Relaxed structures: Ag2HgSnTe4

The Sn and Hg atoms of Ag2HgSnTe4 were arranged in different patterns on the sites that they share. All patterns used one cell of 16 atoms with 4 of these sites, and the atoms and the lattice relaxed.

Ag2HgSnTe4 (Fmm2), relaxed in r2SCAN (VASP):
{"group": "Fmm2", "cell": {"a": 9.157, "b": 9.159, "c": 12.962}, "sites": [["Ag", "8b", 0.25, 0.25, 0.25], ["Hg", "4a", 0, 0, 0.9999], ["Sn", "4a", 0, 0, 0.5001], ["Te", "8c", 0, 0.245, 0.6294], ["Te", "8d", 0.2449, 0, 0.3707]]}

Ag2HgSnTe4 (Amm2), relaxed in r2SCAN (VASP):
{"group": "Amm2", "cell": {"a": 4.657, "b": 9.108, "c": 12.867}, "sites": [["Ag", "4e", 0.5, 0.2453, 0.2519], ["Hg", "2a", 0, 0, 0.0148], ["Sn", "2a", 0, 0, 0.4894], ["Te", "2b", 0.5, 0, 0.1296], ["Te", "2b", 0.5, 0, 0.6254], ["Te", "4d", 0, 0.2443, 0.8685]]}

Ag2HgSnTe4 (Amm2), relaxed in PBEsol (VASP):
{"group": "Amm2", "cell": {"a": 4.615, "b": 9.057, "c": 12.627}, "sites": [["Ag", "4e", 0.5, 0.2453, 0.2515], ["Hg", "2a", 0, 0, 0.012], ["Sn", "2a", 0, 0, 0.4911], ["Te", "2b", 0.5, 0, 0.1305], ["Te", "2b", 0.5, 0, 0.6308], ["Te", "4d", 0, 0.2422, 0.8663]]}

Ag2HgSnTe4 (Pmm2), relaxed in r2SCAN (VASP):
{"group": "Pmm2", "cell": {"a": 4.618, "b": 9.158, "c": 6.455}, "sites": [["Ag", "2h", 0.5, 0.2478, 0.5013], ["Hg", "1b", 0, 0.5, 0.0293], ["Sn", "1a", 0, 0, 0.9773], ["Te", "1c", 0.5, 0, 0.246], ["Te", "1d", 0.5, 0.5, 0.2703], ["Te", "2g", 0, 0.2515, 0.7373]]}

Ag2HgSnTe4 (Pmm2), relaxed in PBEsol (VASP):
{"group": "Pmm2", "cell": {"a": 4.595, "b": 9.077, "c": 6.326}, "sites": [["Ag", "2h", 0.5, 0.248, 0.5018], ["Hg", "1b", 0, 0.5, 0.0248], ["Sn", "1a", 0, 0, 0.9808], ["Te", "1c", 0.5, 0, 0.2542], ["Te", "1d", 0.5, 0.5, 0.2708], ["Te", "2g", 0, 0.2536, 0.7329]]}
